Relaxed crystal structures

Na2PtSe2 (Cmc21), relaxed in HSE06:
{"group": "Cmc2_1", "cell": {"a": 3.703, "b": 10.808, "c": 11.372}, "sites": [["Na", "4a", 0, 0.0637, 0], ["Na", "4a", 0, 0.3251, 0.2268], ["Pt", "4a", 0, 0.3643, 0.8804], ["Se", "4a", 0, 0.0512, 0.2611], ["Se", "4a", 0, 0.2201, 0.5]]}

PtSnSe (Pca21), relaxed in HSE06:
{"group": "Pca2_1", "cell": {"a": 6.287, "b": 6.301, "c": 6.264}, "sites": [["Pt", "4a", 0.9976, 0.2568, 0], ["Sn", "4a", 0.6214, 0.8729, 0.6202], ["Se", "4a", 0.3784, 0.6295, 0.3783]]}

PtGeSe (Pca21), relaxed in HSE06:
{"group": "Pca2_1", "cell": {"a": 6.026, "b": 6.078, "c": 5.999}, "sites": [["Pt", "4a", 1.0081, 0.2421, 0], ["Ge", "4a", 0.6185, 0.8753, 0.6213], ["Se", "4a", 0.3835, 0.6371, 0.388]]}

BaPtSe (P213), relaxed in HSE06:
{"group": "P2_13", "cell": {"a": 6.815}, "sites": [["Ba", "4a", 0.0886, 0.0886, 0.0886], ["Pt", "4a", 0.4023, 0.4023, 0.4023], ["Se", "4a", 0.8142, 0.8142, 0.8142]]}

NaPt2Se3 (P63mc), relaxed in HSE06:
{"group": "P6_3mc", "cell": {"a": 7.401, "c": 11.733}, "sites": [["Na", "2a", 0, 0, 0.188], ["Na", "2b", "1/3", "2/3", 0.3066], ["Pt", "2b", "1/3", "2/3", -0.0071], ["Pt", "6c", 0.8343, 0.1657, 0.0004], ["Se", "6c", 0.5006, 0.4994, 0.103], ["Se", "6c", 0.1602, 0.8398, 0.8926]]}

Pt3Sn2Se6 (P3m1), relaxed in HSE06:
{"group": "P3m1", "cell": {"a": 7.554, "c": 5.513}, "sites": [["Sn", "1a", 0, 0, 0], ["Sn", "1c", "2/3", "1/3", 0.2931], ["Pt", "3d", 0.4996, 0.5004, -0.0103], ["Se", "3d", 0.1817, 0.8183, 0.2266], ["Se", "3d", 0.8208, 0.1792, 0.752]]}

Pt4SnSe6 (P3m1), relaxed in HSE06:
{"group": "P3m1", "cell": {"a": 7.415, "c": 5.678}, "sites": [["Pt", "1a", 0, 0, 0], ["Sn", "1c", "2/3", "1/3", 0.2928], ["Pt", "3d", 0.4994, 0.5006, 0.0038], ["Se", "3d", 0.1689, 0.8311, 0.2219], ["Se", "3d", 0.8303, 0.1697, 0.7813]]}

Pb2Pt3Se6 (P3m1), relaxed in HSE06:
{"group": "P3m1", "cell": {"a": 7.729, "c": 5.485}, "sites": [["Pb", "1a", 0, 0, 0], ["Pb", "1c", "2/3", "1/3", 0.3069], ["Pt", "3d", 0.4985, 0.5015, -0.0282], ["Se", "3d", 0.1888, 0.8112, 0.2078], ["Se", "3d", 0.8167, 0.1833, 0.7434]]}

Bi2Pt3Se6 (P3m1), relaxed in r2SCAN:
{"group": "P3m1", "cell": {"a": 7.852, "c": 5.23}, "sites": [["Bi", "1a", 0, 0, 0], ["Bi", "1c", "2/3", "1/3", 0.2967], ["Pt", "3d", 0.4999, 0.5001, -0.0288], ["Se", "3d", 0.1904, 0.8096, 0.2239], ["Se", "3d", 0.8129, 0.1871, 0.7229]]}

Pt3Sn2Se6 (R3m), relaxed in HSE06:
{"group": "R3m", "cell": {"a": 7.489, "c": 19.082}, "sites": [["Sn", "3a", 0, 0, 0], ["Sn", "3a", 0, 0, 0.7495], ["Pt", "9b", 0.4995, 0.5005, 0.0001], ["Se", "9b", 0.1798, 0.8202, 0.0701], ["Se", "9b", 0.8206, 0.1794, 0.9297]]}

Pt7Sn3Se12 (P3m1), relaxed in HSE06:
{"group": "P3m1", "cell": {"a": 7.479, "c": 11.186}, "sites": [["Sn", "1a", 0, 0, 0], ["Sn", "1c", "2/3", "1/3", 0.1428], ["Pt", "3d", 0.4997, 0.5003, -0.0041], ["Se", "3d", 0.181, 0.819, 0.1151], ["Se", "3d", 0.8215, 0.1785, 0.8765], ["Pt", "1a", 0, 0, 0.4895], ["Sn", "1c", "2/3", "1/3", 0.6398], ["Pt", "3d", 0.4992, 0.5008, 0.4919], ["Se", "3d", 0.1692, 0.8308, 0.6003], ["Se", "3d", 0.8296, 0.1704, 0.3809]]}

Pt7Sn3Se12 (Pm), relaxed in r2SCAN:
{"group": "Pm", "cell": {"a": 12.995, "b": 7.516, "c": 5.472, "beta": 90.17}, "sites": [["Sn", "1a", 0, 0, 0], ["Pt", "1b", 0.4998, 0.5, -0.0285], ["Sn", "1a", 0.3359, 0, 0.2745], ["Sn", "1b", 0.8317, 0.5, 0.2769], ["Pt", "1b", 0.001, 0.5, 0.9859], ["Pt", "1a", 0.5005, 0, -0.0266], ["Pt", "2c", 0.2518, 0.2516, 0.9811], ["Pt", "2c", 0.7474, 0.2499, 0.9784], ["Se", "2c", 0.0937, 0.2745, 0.2296], ["Se", "1a", 0.8138, 0, 0.2256], ["Se", "2c", 0.9106, 0.2672, 0.7419], ["Se", "1a", 0.1786, 0, 0.7411], ["Se", "2c", 0.5834, 0.2453, 0.2009], ["Se", "1b", 0.3327, 0.5, 0.2038], ["Se", "2c", 0.415, 0.2459, 0.744], ["Se", "1b", 0.6689, 0.5, 0.7445]]}

PbPt2Se3 (P41212), relaxed in r2SCAN:
{"group": "P4_12_12", "cell": {"a": 7.176, "c": 12.57}, "sites": [["Pb", "4a", 0.2472, 0.2472, 0], ["Pt", "8b", 0.75, -0.0076, 0.1244], ["Se", "4a", 0.7411, 0.7411, 0], ["Se", "8b", 0.6515, 0.2437, 0.002]]}

PbPtSe2 (P-3m1), relaxed in HSE06:
{"group": "P-3m1", "cell": {"a": 8.244, "c": 5.309}, "sites": [["Pb", "1a", 0, 0, 0], ["Pb", "2d", "1/3", "2/3", 0.3757], ["Pt", "3e", 0.5, 0, 0], ["Se", "6i", 0.1927, 0.8073, 0.7827]]}

NaTlPtSe2 (Cmc21), relaxed in HSE06:
{"group": "Cmc2_1", "cell": {"a": 3.737, "b": 11.54, "c": 11.716}, "sites": [["Na", "4a", 0, 0.0555, 0], ["Tl", "4a", 0, 0.3281, 0.218], ["Pt", "4a", 0, 0.3558, 0.8784], ["Se", "4a", 0, 0.0577, 0.2689], ["Se", "4a", 0, 0.2296, 0.4895]]}

Na3TlPt2Se4 (P21), relaxed in r2SCAN:
{"group": "P2_1", "cell": {"a": 7.446, "b": 11.489, "c": 5.868, "beta": 108.31}, "sites": [["Na", "2a", 0.0285, 0.0071, 0.121], ["Na", "2a", 0.5295, 0, 0.1113], ["Tl", "2a", 0.1677, 0.2257, 0.6481], ["Na", "2a", 0.6608, 0.2269, 0.6462], ["Pt", "2a", 0.1786, 0.8843, 0.7165], ["Pt", "2a", 0.6815, 0.8788, 0.7273], ["Se", "2a", 0.0149, 0.2711, 0.087], ["Se", "2a", 0.537, 0.2629, 0.1151], ["Se", "2a", 0.1168, 0.5022, 0.4413], ["Se", "2a", 0.6081, 0.4938, 0.4592]]}

TlPt2Se3 (P63mc), relaxed in r2SCAN:
{"group": "P6_3mc", "cell": {"a": 7.443, "c": 12.251}, "sites": [["Tl", "2a", 0, 0, 0.167], ["Tl", "2b", "1/3", "2/3", 0.3235], ["Pt", "2b", "1/3", "2/3", -0.0056], ["Pt", "6c", 0.834, 0.166, -0.0048], ["Se", "6c", 0.503, 0.497, 0.0979], ["Se", "6c", 0.1638, 0.8362, 0.892]]}

Pb3Pt7Se12 (Cm), relaxed in HSE06:
{"group": "Cm", "cell": {"a": 17.336, "b": 7.565, "c": 11.301, "beta": 130.96}, "sites": [["Pb", "2a", 0, 0, 0.01], ["Pt", "2a", -0.0002, 0, 0.4924], ["Pb", "2a", 0.3352, 0, 0.4945], ["Pb", "2a", 0.3321, 0, 0.9895], ["Pt", "2a", 0.5012, 0, -0.0022], ["Pt", "2a", 0.5007, 0, 0.4978], ["Pt", "4b", 0.2537, 0.2542, 0.2494], ["Pt", "4b", 0.7444, 0.2501, 0.7433], ["Se", "4b", 0.098, 0.2838, 0.2118], ["Se", "2a", 0.8071, 0, 0.9244], ["Se", "4b", 0.9044, 0.2737, 0.7894], ["Se", "2a", 0.1859, 0, 0.0687], ["Se", "4b", 0.5813, 0.2476, 0.6853], ["Se", "2a", 0.8342, 0, 0.4361], ["Se", "4b", 0.4165, 0.2434, 0.3037], ["Se", "2a", 0.1686, 0, 0.5575]]}
